Relaxed structures: P21/c Pb2O3(100) on F-43m ZnSe(110)

1 cell of Pb2O3(100) on 2 of ZnSe(110), with [010] along [001]; the film is strained by +2.0% and −0.2% in the plane and −0.7% along its normal. The learned potential PET-MAD placed the film on the substrate, for up to three pairs of terminations. DFT then relaxed up to 6 Å on each side of the interface, with the rest of the substrate held and the rest of the film rigid, and the same atoms of each slab alone.

The interface (48 O, 32 Pb, 20 Se and 20 Zn atoms), relaxed in r2SCAN+rVV10:
120
Lattice="0 5.6447 0 -7.9828 0 0 0 0 60.48" pbc="T T F"
Se -3.995 4.357 7.221
Se -0.003 4.357 7.221
Zn -5.992 3.236 7.854
Zn -2 3.236 7.854
Zn -3.991 5.633 9.29
Zn 0.001 5.633 9.29
Se -5.988 1.408 9.391
Se -1.996 1.408 9.391
Se -3.991 4.252 11.346
Se 0 4.252 11.346
Zn -5.986 2.833 11.39
Zn -1.994 2.833 11.39
Zn -3.991 0 13.359
Zn 0 0 13.359
Se -5.987 1.411 13.359
Se -1.996 1.411 13.359
Zn -5.987 2.822 15.355
Zn -1.996 2.822 15.355
Se -3.991 4.234 15.355
Se 0 4.234 15.355
Zn -3.991 0 17.351
Zn 0 0 17.351
Se -5.987 1.411 17.351
Se -1.996 1.411 17.351
Zn -5.987 2.822 19.347
Zn -1.996 2.822 19.347
Se -3.991 4.234 19.347
Se 0 4.234 19.347
Se -5.972 1.383 21.296
Se -1.997 1.385 21.3
Zn -7.975 5.637 21.367
Zn -3.985 5.609 21.39
Zn -1.973 2.833 23.241
Zn -6.004 2.805 23.253
Se -7.969 4.233 23.382
Se -3.988 4.209 23.431
Se -5.982 1.387 25.187
Se -1.899 1.389 25.162
Zn -3.96 0.079 25.384
Zn -7.962 5.594 25.459
O -0.221 4.833 27.245
Pb -3.386 2.578 27.329
O -3.986 0.36 27.37
Pb -7.46 2.681 27.443
O -1.568 1.753 28.592
O -5.53 3.505 28.585
Pb -0.685 5.482 29.223
Pb -4.65 5.404 29.253
O -6.643 0.844 29.401
O -2.623 4.409 29.482
O -7.976 3.624 30.237
O -3.998 1.61 30.327
Pb -5.959 2.644 30.52
Pb -1.974 2.601 30.534
O -1.145 0.693 31.214
O -5.141 4.56 31.221
O -6.316 1.957 32.467
O -2.286 3.317 32.47
Pb -6.932 5.402 32.611
Pb -2.934 5.505 32.62
Pb -4.654 2.589 34.112
Pb -0.658 2.694 34.123
O -1.272 0.491 34.264
O -5.299 4.778 34.262
O -6.416 1.716 35.486
O -2.472 3.559 35.481
Pb -1.607 5.435 36.23
Pb -5.594 5.479 36.233
O -3.599 0.83 36.38
O -7.59 4.437 36.37
O -0.967 1.622 37.267
O -4.961 3.657 37.275
Pb -6.955 2.614 37.411
Pb -2.961 2.662 37.416
O -6.132 0.733 38.161
O -2.096 4.539 38.167
O -3.296 1.957 39.38
O -7.249 3.317 39.383
Pb -3.912 5.402 39.525
Pb -7.897 5.505 39.534
Pb -1.634 2.589 41.026
Pb -5.622 2.694 41.036
O -6.234 0.491 41.177
O -2.28 4.778 41.175
O -3.396 1.716 42.399
O -7.435 3.559 42.395
Pb -6.569 5.435 43.144
Pb -2.574 5.479 43.147
O -0.58 0.83 43.293
O -4.571 4.437 43.283
O -5.93 1.622 44.18
O -1.942 3.657 44.188
Pb -3.935 2.614 44.325
Pb -7.924 2.662 44.329
O -3.112 0.733 45.074
O -7.059 4.539 45.08
O -0.276 1.957 46.293
O -4.229 3.317 46.296
Pb -0.892 5.402 46.438
Pb -4.877 5.505 46.447
Pb -6.597 2.589 47.939
Pb -2.602 2.694 47.95
O -3.215 0.491 48.09
O -7.243 4.778 48.089
O -0.371 1.799 49.406
O -4.381 3.496 49.4
Pb -3.605 5.435 50.04
Pb -7.597 5.495 50.038
O -5.578 0.847 50.117
O -1.589 4.437 50.143
O -2.864 1.514 51.183
O -6.852 3.78 51.194
Pb -4.868 2.626 51.335
Pb -0.873 2.658 51.344
O -0.128 0.657 52.042
O -4.123 4.625 52.043
O -5.323 1.763 53.119
O -1.337 3.508 53.133
Pb -6.214 5.426 53.226
Pb -2.227 5.489 53.223

The strained slab of P21/c Pb2O3(100) alone (48 O and 32 Pb atoms), relaxed in r2SCAN+rVV10:
80
Lattice="0 5.6447 0 -7.9828 0 0 0 0 40.32" pbc="T T F"
O -4.164 0.706 7.346
Pb -7.283 2.57 7.255
Pb -3.291 2.698 7.253
O -0.178 4.56 7.334
O -1.393 1.788 8.41
O -5.385 3.475 8.413
Pb -0.646 5.431 9.104
Pb -4.635 5.476 9.113
O -6.639 0.946 9.25
O -2.648 4.309 9.24
O -3.927 1.621 10.315
O -7.918 3.642 10.294
Pb -1.901 2.593 10.408
Pb -5.895 2.67 10.409
O -1.156 0.638 11.039
O -5.132 4.62 11.046
O -6.29 1.957 12.347
O -2.26 3.318 12.351
Pb -6.906 5.403 12.492
Pb -2.908 5.505 12.501
Pb -4.628 2.59 13.993
Pb -0.632 2.695 14.004
O -1.245 0.492 14.145
O -5.273 4.779 14.143
O -6.39 1.717 15.367
O -2.446 3.56 15.362
Pb -1.58 5.436 16.111
Pb -5.568 5.48 16.114
O -3.573 0.831 16.261
O -7.564 4.437 16.251
O -0.941 1.623 17.148
O -4.935 3.658 17.155
Pb -6.929 2.615 17.292
Pb -2.935 2.663 17.297
O -6.106 0.734 18.042
O -2.07 4.54 18.047
O -3.27 1.957 19.261
O -7.223 3.318 19.264
Pb -3.886 5.403 19.405
Pb -7.871 5.505 19.415
Pb -1.608 2.59 20.907
Pb -5.595 2.695 20.917
O -6.208 0.492 21.058
O -2.253 4.779 21.056
O -3.37 1.717 22.28
O -7.409 3.56 22.276
Pb -6.543 5.436 23.025
Pb -2.548 5.48 23.027
O -0.554 0.831 23.174
O -4.545 4.437 23.164
O -5.904 1.623 24.061
O -1.915 3.658 24.069
Pb -3.909 2.615 24.205
Pb -7.898 2.663 24.21
O -3.086 0.734 24.955
O -7.033 4.54 24.961
O -0.25 1.957 26.174
O -4.203 3.318 26.177
Pb -0.866 5.403 26.319
Pb -4.851 5.505 26.328
Pb -6.571 2.59 27.82
Pb -2.576 2.695 27.83
O -3.189 0.492 27.971
O -7.217 4.779 27.969
O -0.345 1.799 29.286
O -4.355 3.496 29.28
Pb -3.579 5.436 29.92
Pb -7.571 5.496 29.919
O -5.551 0.847 29.998
O -1.563 4.438 30.023
O -2.838 1.515 31.064
O -6.826 3.781 31.075
Pb -4.842 2.626 31.215
Pb -0.846 2.658 31.225
O -0.102 0.658 31.922
O -4.097 4.626 31.924
O -5.297 1.764 32.999
O -1.31 3.509 33.014
Pb -6.188 5.426 33.107
Pb -2.2 5.49 33.103
